Relaxed structures: P6/mmm TaB2(10-11) on Pnma GeS(100)

5 cells of TaB2(10-11) on 4 of GeS(100), with [4-51-3] along [021]; the film is strained by +1.1% and −4.1% in the plane and +0.8% along its normal. The learned potential PET-MAD placed the film on the substrate, for up to three pairs of terminations. DFT then relaxed up to 6 Å on each side of the interface, with the rest of the substrate held and the rest of the film rigid, and the same atoms of each slab alone.

The strained slab of P6/mmm TaB2(10-11) alone (60 B and 30 Ta atoms), relaxed in r2SCAN+rVV10:
90
Lattice="7.2042 4.4093 0 -7.2042 4.4093 0 0 0 25.6" pbc="T T F"
B -1.926 1.835 7.248
B 3.837 3.599 7.247
B -0.487 4.48 7.247
B -4.808 5.364 7.243
B 0.952 7.126 7.243
B -0.665 2.842 7.535
B -4.986 3.724 7.48
B 5.098 4.607 7.541
B 0.775 5.487 7.537
B -3.546 6.371 7.536
Ta 0.163 0.58 7.681
Ta 1.602 3.228 7.682
Ta -2.723 4.108 7.682
Ta 3.043 5.876 7.681
Ta -1.28 6.753 7.683
B 0.279 2.254 9.33
B -4.043 3.135 9.334
B 6.042 4.018 9.331
B 1.72 4.9 9.331
B -2.603 5.781 9.332
Ta -1.981 1.869 9.683
Ta 3.782 3.632 9.681
Ta -0.54 4.515 9.682
Ta -4.863 5.397 9.681
Ta 0.901 7.16 9.681
B 0.059 0.625 10.006
B 1.498 3.272 10.007
B -2.824 4.153 10.007
B 2.94 5.917 10.008
B -1.383 6.799 10.008
B 2.481 2.673 11.392
B -1.841 3.555 11.393
B -6.164 4.437 11.392
B 3.922 5.318 11.393
B -0.4 6.201 11.392
Ta 0.196 2.307 11.763
Ta -4.126 3.188 11.763
Ta 5.96 4.071 11.763
Ta 1.637 4.953 11.763
Ta -2.685 5.834 11.763
B -2.095 1.943 12.11
B 3.669 3.707 12.11
B -0.654 4.589 12.11
B -4.976 5.471 12.11
B 0.787 7.234 12.11
B -1.146 1.359 13.501
B 4.617 3.123 13.501
B 0.295 4.005 13.501
B -4.028 4.887 13.501
B 1.736 6.651 13.501
Ta 2.326 2.756 13.85
Ta -1.997 3.638 13.85
Ta -6.319 4.52 13.85
Ta 3.767 5.402 13.85
Ta -0.556 6.284 13.85
B 0.039 2.394 14.201
B -4.283 3.276 14.201
B 5.803 4.158 14.201
B 1.48 5.04 14.201
B -2.842 5.922 14.201
B 1.007 1.784 15.587
B -3.316 2.666 15.587
B 2.448 4.429 15.587
B -1.875 5.311 15.587
B -0.434 7.957 15.587
Ta -1.28 1.42 15.929
Ta 4.483 3.183 15.929
Ta 0.161 4.065 15.929
Ta -4.162 4.947 15.929
Ta 1.602 6.711 15.929
B 2.22 2.805 16.273
B -2.102 3.687 16.273
B -6.425 4.569 16.273
B 3.661 5.451 16.273
B -0.661 6.333 16.273
Ta 0.876 1.847 17.919
Ta -3.446 2.729 17.919
Ta 2.317 4.492 17.919
Ta -2.006 5.374 17.919
Ta -0.565 8.02 17.919
B 3.153 2.228 17.967
B -1.17 3.11 17.967
B -5.492 3.991 17.967
B 4.594 4.873 17.967
B 0.271 5.755 17.967
B -1.344 1.464 18.345
B 4.42 3.228 18.345
B 0.097 4.11 18.345
B -4.225 4.992 18.345
B 1.538 6.755 18.345
